Relaxed structures from a DFT study of Ge on C's site next to a vacancy of C in C (Fd-3m)

They can include metastable forms and reference structures, such as a clean host or a free molecule. Learned potentials proposed many of the starting structures, and made any amorphous part.

A periodic cell (C214Ge, charge +1, net moment 1 μB), relaxed in HSE06:
215
Lattice="0 0 10.6793 0 -10.6793 0 10.6793 0 0" pbc="T T T"
C 0.443 -10.239 0.435
C 4.008 -10.244 0.439
C 7.568 -10.243 0.441
C 2.222 -8.489 0.399
C 5.807 -8.479 0.438
C 9.341 -8.456 0.436
C 4.039 -6.798 0.396
C 0.416 -6.677 0.403
C 7.563 -6.678 0.444
C 9.336 -4.892 0.441
C 2.097 -4.841 0.39
C 0.42 -3.091 0.436
C 7.554 -3.12 0.447
C 2.222 -1.336 0.444
C 5.781 -1.345 0.447
C 9.336 -1.332 0.441
C 5.764 -4.912 0.462
C 3.988 -3.13 0.462
C 1.301 -7.613 1.21
C 3.119 -9.357 1.326
C 6.688 -9.358 1.333
C 10.237 -9.343 1.322
C 4.924 -7.605 1.332
C 8.456 -7.565 1.331
C 6.671 -5.79 1.339
C 10.228 -5.78 1.329
C 1.299 -3.977 1.339
C 8.447 -4.003 1.335
C 3.11 -2.226 1.339
C 6.67 -2.23 1.338
C 10.222 -2.213 1.335
C 4.897 -0.452 1.334
C 1.334 -0.445 1.33
C 8.455 -0.445 1.332
C 4.87 -4.027 1.357
Ge 2.67 -6.23 1.779
C 2.23 -10.233 2.218
C 5.797 -10.246 2.223
C 9.35 -10.23 2.22
C 4.041 -8.482 2.219
C 7.572 -8.457 2.223
C 0.47 -8.432 2.201
C 5.791 -6.679 2.229
C 9.348 -6.669 2.219
C 0.416 -4.854 2.226
C 7.563 -4.895 2.227
C 2.221 -3.103 2.232
C 5.782 -3.116 2.236
C 9.331 -3.101 2.224
C 0.443 -1.328 2.223
C 4.006 -1.335 2.227
C 7.564 -1.335 2.226
C 4.039 -4.846 2.347
C 4.92 -9.369 3.122
C 1.351 -9.329 3.096
C 8.465 -9.339 3.11
C 6.683 -7.567 3.116
C 10.255 -7.547 3.096
C 8.456 -5.781 3.114
C 6.678 -4.003 3.122
C 10.212 -3.98 3.12
C 1.331 -2.215 3.118
C 4.896 -2.22 3.123
C 8.451 -2.216 3.116
C 3.118 -0.444 3.114
C 6.683 -0.448 3.117
C 10.239 -0.435 3.111
C 3.243 -7.618 3.167
C 4.924 -5.783 3.154
C 1.301 -5.661 3.162
C 3.118 -3.97 3.158
C 0.454 -10.22 3.995
C 4.013 -10.238 4.005
C 7.573 -10.232 4.003
C 5.797 -8.459 4.008
C 2.243 -8.43 3.98
C 9.36 -8.445 3.994
C 0.47 -6.652 3.982
C 4.041 -6.67 4.031
C 7.572 -6.673 4.006
C 5.807 -4.888 4.029
C 9.341 -4.886 4.005
C 2.221 -4.85 4.039
C 0.44 -3.101 4.01
C 4.01 -3.088 4.032
C 7.566 -3.109 4.009
C 2.226 -1.327 4.007
C 5.79 -1.332 4.009
C 9.346 -1.326 4.003
C 3.13 -9.345 4.894
C 6.685 -9.347 4.896
C 10.243 -9.335 4.885
C 4.919 -7.573 4.918
C 8.465 -7.561 4.889
C 1.351 -7.547 4.878
C 3.119 -5.776 4.906
C 6.688 -5.784 4.907
C 10.237 -5.772 4.893
C 1.33 -3.977 4.92
C 4.9 -3.998 4.907
C 8.453 -4 4.899
C 3.116 -2.21 4.909
C 6.676 -2.223 4.899
C 10.232 -2.214 4.896
C 1.338 -0.435 4.89
C 4.9 -0.447 4.9
C 8.459 -0.441 4.893
C 2.228 -10.229 5.779
C 5.79 -10.235 5.785
C 9.349 -10.229 5.778
C 4.013 -8.456 5.788
C 7.573 -8.454 5.781
C 0.454 -8.446 5.769
C 2.23 -6.669 5.783
C 5.797 -6.673 5.796
C 9.35 -6.67 5.779
C 0.443 -4.885 5.789
C 4.008 -4.89 5.793
C 7.568 -4.892 5.792
C 2.224 -3.099 5.799
C 5.787 -3.112 5.794
C 9.343 -3.109 5.785
C 0.445 -1.326 5.782
C 4.007 -1.331 5.793
C 7.567 -1.333 5.785
C 4.9 -9.35 6.676
C 1.338 -9.34 6.664
C 8.459 -9.344 6.669
C 3.118 -7.565 6.673
C 6.683 -7.567 6.676
C 10.239 -7.562 6.664
C 1.334 -5.781 6.673
C 4.897 -5.785 6.681
C 8.455 -5.783 6.674
C 3.114 -4.001 6.682
C 6.673 -4.005 6.682
C 10.229 -4 6.676
C 1.333 -2.216 6.678
C 4.895 -2.226 6.682
C 8.452 -2.223 6.676
C 3.118 -0.445 6.674
C 6.677 -0.447 6.676
C 10.234 -0.441 6.669
C 0.445 -10.233 7.555
C 4.007 -10.243 7.559
C 7.567 -10.236 7.561
C 2.226 -8.458 7.556
C 5.79 -8.459 7.561
C 9.346 -8.454 7.555
C 0.443 -6.674 7.556
C 4.006 -6.678 7.564
C 7.564 -6.676 7.563
C 2.222 -4.894 7.564
C 5.781 -4.898 7.573
C 9.336 -4.892 7.561
C 0.439 -3.109 7.561
C 4.002 -3.119 7.573
C 7.561 -3.115 7.568
C 2.222 -1.335 7.563
C 5.785 -1.339 7.568
C 9.342 -1.333 7.561
C 3.116 -9.36 8.438
C 10.232 -9.347 8.443
C 1.331 -7.569 8.444
C 4.896 -7.574 8.448
C 8.451 -7.567 8.445
C 10.222 -5.786 8.441
C 1.327 -4.003 8.449
C 1.333 -0.449 8.445
C 6.676 -9.35 8.452
C 3.11 -5.79 8.455
C 6.67 -5.789 8.458
C 4.886 -4.013 8.468
C 8.446 -4.006 8.456
C 3.112 -2.23 8.458
C 6.67 -2.23 8.459
C 10.229 -2.224 8.453
C 4.895 -0.454 8.455
C 8.452 -0.447 8.452
C 2.224 -10.249 9.328
C 5.787 -10.245 9.341
C 9.343 -10.236 9.338
C 0.44 -8.461 9.33
C 4.01 -8.483 9.317
C 7.566 -8.459 9.338
C 2.221 -6.683 9.331
C 5.782 -6.687 9.344
C 9.331 -6.675 9.33
C 0.42 -4.886 9.319
C 7.554 -4.898 9.348
C 2.21 -3.115 9.343
C 9.334 -3.113 9.341
C 0.439 -1.333 9.337
C 4.002 -1.345 9.348
C 7.561 -1.339 9.344
C 3.988 -4.912 9.359
C 5.776 -3.124 9.352
C 1.33 -9.371 10.205
C 4.9 -9.358 10.227
C 8.453 -9.35 10.229
C 3.118 -7.609 10.199
C 6.678 -7.573 10.232
C 10.212 -7.571 10.208
C 1.299 -5.79 10.206
C 8.447 -5.786 10.231
C 6.659 -4.014 10.243
C 10.223 -4 10.229
C 1.327 -2.221 10.232
C 4.886 -2.239 10.242
C 8.446 -2.227 10.234
C 3.114 -0.453 10.23
C 6.673 -0.454 10.234
C 10.229 -0.448 10.228
C 4.87 -5.808 10.255
C 3.097 -4.029 10.258

The perfect supercell (C96), relaxed in HSE06:
96
Lattice="-7.1196 3.5598 3.5598 -7.1196 -5.3397 1.7799 0 1.7799 8.8994" pbc="T T T"
C -4.003 -2.225 1.335
C -2.223 -0.445 1.335
C -6.676 -4.895 2.225
C -4.896 -3.115 2.225
C -3.116 -1.335 2.225
C -4.896 0.445 2.225
C -1.336 0.445 2.225
C -7.563 -4.005 3.114
C -5.783 -2.225 3.114
C -7.563 -0.445 3.114
C -4.003 -0.445 3.114
C -5.783 1.335 3.114
C -2.223 1.335 3.114
C -10.236 -3.115 4.005
C -6.676 -3.115 4.005
C -8.456 -1.335 4.005
C -4.896 -1.335 4.005
C -6.676 0.445 4.005
C -3.116 0.445 4.005
C -8.456 2.225 4.005
C -4.896 2.225 4.005
C -11.123 -2.225 4.894
C -7.563 -2.225 4.894
C -9.343 -0.445 4.894
C -5.783 -0.445 4.894
C -2.223 -0.445 4.894
C -7.563 1.335 4.894
C -4.003 1.335 4.894
C -5.783 3.115 4.894
C -8.456 -3.115 5.785
C -10.236 -1.335 5.785
C -6.676 -1.335 5.785
C -3.116 -1.335 5.785
C -8.456 0.445 5.785
C -4.896 0.445 5.785
C -1.336 0.445 5.785
C -6.676 2.225 5.785
C -3.116 2.225 5.785
C -7.563 -4.005 6.674
C -9.343 -2.225 6.674
C -5.783 -2.225 6.674
C -11.123 -0.445 6.674
C -7.563 -0.445 6.674
C -4.003 -0.445 6.674
C -9.343 1.335 6.674
C -5.783 1.335 6.674
C -2.223 1.335 6.674
C -7.563 3.115 6.674
C -6.676 -3.115 7.565
C -12.016 -1.335 7.565
C -8.456 -1.335 7.565
C -4.896 -1.335 7.565
C -10.236 0.445 7.565
C -6.676 0.445 7.565
C -3.116 0.445 7.565
C -8.456 2.225 7.565
C -4.896 2.225 7.565
C -6.676 4.005 7.565
C -11.123 -2.225 8.454
C -7.563 -2.225 8.454
C -12.903 -0.445 8.454
C -9.343 -0.445 8.454
C -5.783 -0.445 8.454
C -11.123 1.335 8.454
C -7.563 1.335 8.454
C -4.003 1.335 8.454
C -5.783 3.115 8.454
C -8.456 -3.115 9.345
C -10.236 -1.335 9.345
C -6.676 -1.335 9.345
C -12.016 0.445 9.345
C -8.456 0.445 9.345
C -4.896 0.445 9.345
C -6.676 2.225 9.345
C -3.116 2.225 9.345
C -9.343 -2.225 10.234
C -5.783 -2.225 10.234
C -11.123 -0.445 10.234
C -7.563 -0.445 10.234
C -9.343 1.335 10.234
C -5.783 1.335 10.234
C -7.563 3.115 10.234
C -4.003 3.115 10.234
C -12.016 -1.335 11.125
C -8.456 -1.335 11.125
C -10.236 0.445 11.125
C -6.676 0.445 11.125
C -8.456 2.225 11.125
C -6.676 4.005 11.125
C -12.903 -0.445 12.014
C -9.343 -0.445 12.014
C -11.123 1.335 12.014
C -9.343 3.115 12.014
C -7.563 4.895 12.014
C -12.016 0.445 12.905
C -10.236 2.225 12.905

A periodic cell (C214Ge, charge -1, net moment 1 μB), relaxed in HSE06:
215
Lattice="0 0 10.6793 0 -10.6793 0 10.6793 0 0" pbc="T T T"
C 0.444 -10.239 0.433
C 4.007 -10.243 0.44
C 7.569 -10.244 0.442
C 2.213 -8.492 0.393
C 5.808 -8.481 0.443
C 9.341 -8.456 0.434
C 4.022 -6.799 0.409
C 0.416 -6.687 0.399
C 7.562 -6.678 0.444
C 2.099 -4.854 0.403
C 9.338 -4.894 0.443
C 0.42 -3.091 0.443
C 7.553 -3.121 0.448
C 2.222 -1.337 0.444
C 5.78 -1.346 0.448
C 9.336 -1.332 0.442
C 5.757 -4.915 0.464
C 3.987 -3.137 0.464
C 1.318 -7.599 1.21
C 3.118 -9.352 1.325
C 6.69 -9.36 1.331
C 10.24 -9.34 1.324
C 4.923 -7.61 1.321
C 8.457 -7.564 1.331
C 6.668 -5.791 1.34
C 10.233 -5.781 1.33
C 1.293 -3.974 1.331
C 8.447 -4.003 1.336
C 3.109 -2.228 1.34
C 6.669 -2.23 1.34
C 10.219 -2.211 1.333
C 4.897 -0.453 1.335
C 1.335 -0.443 1.33
C 8.455 -0.445 1.332
C 4.865 -4.03 1.366
Ge 2.67 -6.23 1.779
C 2.231 -10.231 2.217
C 5.8 -10.249 2.225
C 9.35 -10.229 2.217
C 4.047 -8.485 2.226
C 7.572 -8.456 2.222
C 0.474 -8.429 2.192
C 5.786 -6.679 2.228
C 9.351 -6.669 2.218
C 7.562 -4.895 2.227
C 0.416 -4.85 2.237
C 2.222 -3.107 2.232
C 5.779 -3.119 2.233
C 9.329 -3.099 2.226
C 0.443 -1.327 2.223
C 4.005 -1.337 2.227
C 7.564 -1.335 2.226
C 4.022 -4.86 2.348
C 4.92 -9.368 3.115
C 1.353 -9.323 3.094
C 8.466 -9.338 3.11
C 6.681 -7.566 3.115
C 10.262 -7.545 3.094
C 8.457 -5.781 3.113
C 1.318 -5.66 3.148
C 6.678 -4.004 3.123
C 10.211 -3.978 3.115
C 1.332 -2.216 3.117
C 4.896 -2.22 3.124
C 8.45 -2.216 3.116
C 3.118 -0.443 3.114
C 6.683 -0.448 3.115
C 10.239 -0.434 3.11
C 3.241 -7.605 3.154
C 4.923 -5.772 3.159
C 3.127 -3.967 3.164
C 0.456 -10.218 3.993
C 4.014 -10.238 4.005
C 7.574 -10.231 4.002
C 5.798 -8.459 4.008
C 2.251 -8.43 3.979
C 9.363 -8.442 3.992
C 4.047 -6.677 4.035
C 7.572 -6.673 4.005
C 0.474 -6.643 3.978
C 5.808 -4.893 4.03
C 9.341 -4.885 4.005
C 2.213 -4.844 4.041
C 0.44 -3.1 4.01
C 4.006 -3.087 4.034
C 7.565 -3.11 4.008
C 2.227 -1.326 4.007
C 5.79 -1.333 4.008
C 9.346 -1.325 4.003
C 3.125 -9.341 4.89
C 6.685 -9.345 4.894
C 10.245 -9.334 4.883
C 4.92 -7.566 4.917
C 8.466 -7.56 4.888
C 1.353 -7.545 4.872
C 3.118 -5.776 4.902
C 6.69 -5.782 4.909
C 10.24 -5.775 4.889
C 1.334 -3.975 4.921
C 4.9 -3.998 4.909
C 8.454 -4 4.899
C 3.117 -2.207 4.912
C 6.676 -2.223 4.899
C 10.233 -2.214 4.895
C 1.338 -0.434 4.889
C 4.9 -0.446 4.899
C 8.459 -0.44 4.893
C 2.23 -10.229 5.779
C 5.79 -10.235 5.784
C 9.35 -10.228 5.777
C 4.014 -8.455 5.787
C 7.574 -8.453 5.78
C 0.456 -8.444 5.767
C 2.231 -6.668 5.78
C 5.8 -6.675 5.798
C 9.35 -6.668 5.778
C 0.444 -4.884 5.788
C 4.007 -4.891 5.793
C 7.569 -4.893 5.793
C 2.222 -3.097 5.801
C 5.786 -3.113 5.795
C 9.343 -3.109 5.785
C 0.446 -1.325 5.782
C 4.007 -1.33 5.793
C 7.567 -1.333 5.785
C 1.338 -9.339 6.663
C 4.9 -9.349 6.674
C 8.459 -9.343 6.668
C 3.118 -7.564 6.671
C 6.683 -7.566 6.677
C 10.239 -7.561 6.662
C 1.335 -5.781 6.672
C 4.897 -5.786 6.681
C 8.455 -5.783 6.674
C 3.113 -4.002 6.682
C 6.673 -4.006 6.683
C 10.229 -4 6.676
C 1.333 -2.215 6.679
C 4.894 -2.227 6.683
C 8.453 -2.223 6.676
C 3.117 -0.445 6.673
C 6.676 -0.447 6.675
C 10.235 -0.44 6.669
C 0.446 -10.233 7.554
C 4.007 -10.244 7.558
C 7.567 -10.236 7.561
C 2.227 -8.458 7.555
C 5.79 -8.459 7.562
C 9.346 -8.454 7.554
C 0.443 -6.674 7.556
C 4.005 -6.678 7.565
C 7.564 -6.676 7.563
C 2.222 -4.895 7.566
C 5.78 -4.898 7.575
C 9.336 -4.893 7.56
C 0.44 -3.11 7.563
C 4.001 -3.12 7.575
C 7.56 -3.116 7.569
C 2.222 -1.335 7.564
C 5.784 -1.34 7.568
C 9.343 -1.333 7.562
C 3.117 -9.362 8.436
C 10.233 -9.346 8.442
C 1.332 -7.568 8.445
C 4.896 -7.575 8.449
C 8.45 -7.566 8.444
C 10.219 -5.784 8.439
C 1.326 -4.004 8.45
C 1.333 -0.45 8.444
C 6.676 -9.35 8.452
C 3.109 -5.791 8.457
C 6.669 -5.791 8.459
C 4.884 -4.016 8.47
C 8.445 -4.006 8.457
C 3.11 -2.23 8.459
C 6.669 -2.231 8.46
C 10.229 -2.224 8.453
C 4.894 -0.454 8.455
C 8.453 -0.447 8.452
C 2.222 -10.252 9.326
C 5.786 -10.245 9.342
C 9.343 -10.236 9.338
C 0.44 -8.461 9.328
C 4.006 -8.485 9.316
C 7.565 -8.459 9.339
C 2.222 -6.683 9.335
C 5.779 -6.684 9.348
C 9.329 -6.677 9.328
C 0.42 -4.893 9.32
C 7.553 -4.899 9.35
C 2.215 -3.118 9.347
C 9.334 -3.114 9.343
C 0.44 -1.334 9.338
C 4.001 -1.346 9.348
C 7.56 -1.34 9.344
C 3.987 -4.914 9.365
C 5.775 -3.125 9.354
C 1.334 -9.372 10.203
C 4.9 -9.36 10.227
C 8.454 -9.349 10.229
C 3.127 -7.615 10.196
C 6.678 -7.574 10.232
C 10.211 -7.566 10.207
C 1.293 -5.782 10.202
C 8.447 -5.787 10.232
C 6.656 -4.017 10.245
C 10.222 -4.001 10.229
C 1.326 -2.221 10.233
C 4.884 -2.242 10.244
C 8.445 -2.228 10.235
C 3.113 -0.453 10.23
C 6.673 -0.455 10.234
C 10.229 -0.447 10.229
C 4.865 -5.816 10.259
C 3.089 -4.029 10.258

A periodic cell (C214Ge, charge -2), relaxed in HSE06:
215
Lattice="0 0 10.6793 0 -10.6793 0 10.6793 0 0" pbc="T T T"
C 0.445 -10.231 0.447
C 4.007 -10.242 0.442
C 7.565 -10.234 0.446
C 2.229 -8.457 0.449
C 5.801 -8.472 0.447
C 7.567 -6.674 0.447
C 5.778 -4.901 0.437
C 9.341 -4.89 0.449
C 3.975 -3.144 0.408
C 7.556 -3.112 0.442
C 2.218 -1.341 0.437
C 5.779 -1.34 0.437
C 9.327 -1.318 0.447
C 9.35 -8.449 0.453
C 4.037 -6.722 0.458
C 0.397 -3.082 0.458
C 0.42 -6.699 0.571
C 3.116 -9.351 1.336
C 6.679 -9.354 1.335
C 10.233 -9.347 1.344
C 4.92 -7.593 1.333
C 8.451 -7.565 1.344
C 6.672 -5.788 1.334
C 4.867 -4.025 1.313
C 8.447 -4.003 1.336
C 3.094 -2.252 1.313
C 6.662 -2.23 1.33
C 10.206 -2.199 1.333
C 4.889 -0.457 1.33
C 1.331 -0.447 1.334
C 8.444 -0.44 1.335
C 1.321 -7.596 1.382
C 3.14 -5.911 1.359
C 10.202 -5.798 1.382
C 1.208 -3.979 1.359
C 2.223 -10.242 2.226
C 5.782 -10.244 2.223
C 9.339 -10.235 2.228
C 4.01 -8.469 2.229
C 7.563 -8.459 2.228
C 5.788 -6.685 2.225
C 3.975 -4.93 2.195
C 7.556 -4.896 2.226
C 2.189 -3.144 2.195
C 5.765 -3.127 2.211
C 9.329 -3.109 2.229
C 3.992 -1.354 2.211
C 0.434 -1.331 2.225
C 7.554 -1.337 2.223
C 0.446 -8.48 2.252
C 2.239 -6.722 2.256
C 9.319 -6.673 2.252
C 0.397 -4.88 2.256
C 1.332 -9.361 3.131
C 4.895 -9.355 3.114
C 8.453 -9.345 3.119
C 3.114 -7.593 3.139
C 6.675 -7.569 3.119
C 10.229 -7.569 3.129
C 1.33 -5.789 3.117
C 4.889 -5.793 3.108
C 8.437 -5.787 3.131
C 3.094 -4.025 3.086
C 6.662 -4.009 3.108
C 10.206 -4.005 3.14
C 1.326 -2.23 3.108
C 4.883 -2.236 3.102
C 8.443 -2.224 3.114
C 3.11 -0.457 3.108
C 6.669 -0.45 3.112
C 10.23 -0.444 3.119
C 0.443 -10.239 4.014
C 4.003 -10.244 4.001
C 7.562 -10.236 4.005
C 2.227 -8.472 4.021
C 5.785 -8.46 4.005
C 9.344 -8.455 4.015
C 0.443 -6.676 4.011
C 4.005 -6.685 4.007
C 7.56 -6.676 4.014
C 2.218 -4.901 3.998
C 5.779 -4.901 3.998
C 9.327 -4.892 4.021
C 0.434 -3.114 4.007
C 3.992 -3.127 3.985
C 7.554 -3.116 4.001
C 2.218 -1.34 3.998
C 5.778 -1.341 3.997
C 9.339 -1.334 4.005
C 3.116 -9.354 4.899
C 6.676 -9.345 4.896
C 10.235 -9.341 4.904
C 1.337 -7.566 4.902
C 4.9 -7.569 4.895
C 8.457 -7.563 4.904
C 3.114 -5.788 4.891
C 6.674 -5.786 4.894
C 10.232 -5.782 4.902
C 1.331 -4.005 4.891
C 4.889 -4.009 4.882
C 8.444 -4.003 4.899
C 3.11 -2.23 4.882
C 6.669 -2.226 4.888
C 10.23 -2.219 4.895
C 1.333 -0.445 4.893
C 4.893 -0.45 4.888
C 8.453 -0.442 4.896
C 2.227 -10.234 5.784
C 5.786 -10.236 5.782
C 9.346 -10.229 5.789
C 4.009 -8.459 5.783
C 7.57 -8.453 5.789
C 0.449 -8.448 5.796
C 2.228 -6.674 5.786
C 5.794 -6.676 5.779
C 9.35 -6.67 5.796
C 0.445 -4.891 5.786
C 4.007 -4.896 5.775
C 7.565 -4.892 5.784
C 2.223 -3.112 5.775
C 5.782 -3.116 5.773
C 9.339 -3.11 5.783
C 0.443 -1.325 5.779
C 4.003 -1.337 5.773
C 7.562 -1.333 5.782
C 1.342 -9.338 6.679
C 4.9 -9.345 6.673
C 8.461 -9.337 6.68
C 3.125 -7.565 6.67
C 6.685 -7.563 6.676
C 10.247 -7.551 6.693
C 1.342 -5.777 6.68
C 4.912 -5.787 6.657
C 8.46 -5.777 6.679
C 3.116 -4.003 6.666
C 6.679 -4.003 6.664
C 10.233 -3.994 6.67
C 1.332 -2.207 6.657
C 4.895 -2.224 6.662
C 8.453 -2.219 6.673
C 3.116 -0.44 6.664
C 6.677 -0.443 6.672
C 10.235 -0.434 6.676
C 4.033 -6.673 7.538
C 5.801 -4.892 7.546
C 0.446 -3.086 7.538
C 4.01 -3.109 7.548
C 2.227 -1.317 7.546
C 0.449 -10.222 7.569
C 4.009 -10.235 7.559
C 7.57 -10.229 7.565
C 5.796 -8.455 7.563
C 2.233 -8.449 7.569
C 9.356 -8.443 7.575
C 0.466 -6.653 7.591
C 7.576 -6.67 7.569
C 2.229 -4.89 7.56
C 9.35 -4.886 7.569
C 7.563 -3.11 7.559
C 5.785 -1.334 7.558
C 9.344 -1.323 7.563
C 4.91 -7.569 8.448
C 3.163 -5.798 8.421
C 1.321 -3.956 8.421
C 4.92 -4.005 8.425
C 3.114 -2.199 8.425
C 6.675 -2.219 8.449
C 10.229 -2.209 8.448
C 4.9 -0.444 8.449
C 3.125 -9.347 8.453
C 6.685 -9.341 8.455
C 10.247 -9.325 8.466
C 8.474 -7.551 8.466
C 1.37 -7.535 8.483
C 6.683 -5.782 8.451
C 10.264 -5.749 8.483
C 8.451 -3.994 8.453
C 1.337 -0.436 8.451
C 8.457 -0.434 8.455
C 2.228 -10.231 9.344
C 5.794 -10.239 9.342
C 9.35 -10.222 9.348
C 4.033 -8.48 9.344
C 7.576 -8.448 9.348
C 2.352 -6.699 9.318
C 5.792 -6.676 9.342
C 4.037 -4.881 9.295
C 7.567 -4.891 9.344
C 0.42 -4.767 9.318
C 2.238 -3.082 9.295
C 5.788 -3.114 9.333
C 9.319 -3.086 9.344
C 0.443 -1.327 9.342
C 4.005 -1.331 9.333
C 7.56 -1.325 9.342
C 0.466 -8.427 9.364
C 9.372 -6.653 9.364
C 3.14 -3.979 10.106
C 4.912 -9.361 10.231
C 1.342 -9.338 10.24
C 8.46 -9.338 10.241
C 3.163 -7.596 10.22
C 6.683 -7.566 10.235
C 4.898 -5.789 10.229
C 8.46 -5.777 10.24
C 6.672 -4.005 10.23
C 10.202 -3.956 10.22
C 1.33 -2.221 10.229
C 4.889 -2.23 10.225
C 8.437 -2.207 10.231
C 3.114 -0.447 10.23
C 6.674 -0.445 10.231
C 10.232 -0.436 10.235
C 10.263 -7.535 10.269
Ge 1.78 -5.339 10.678
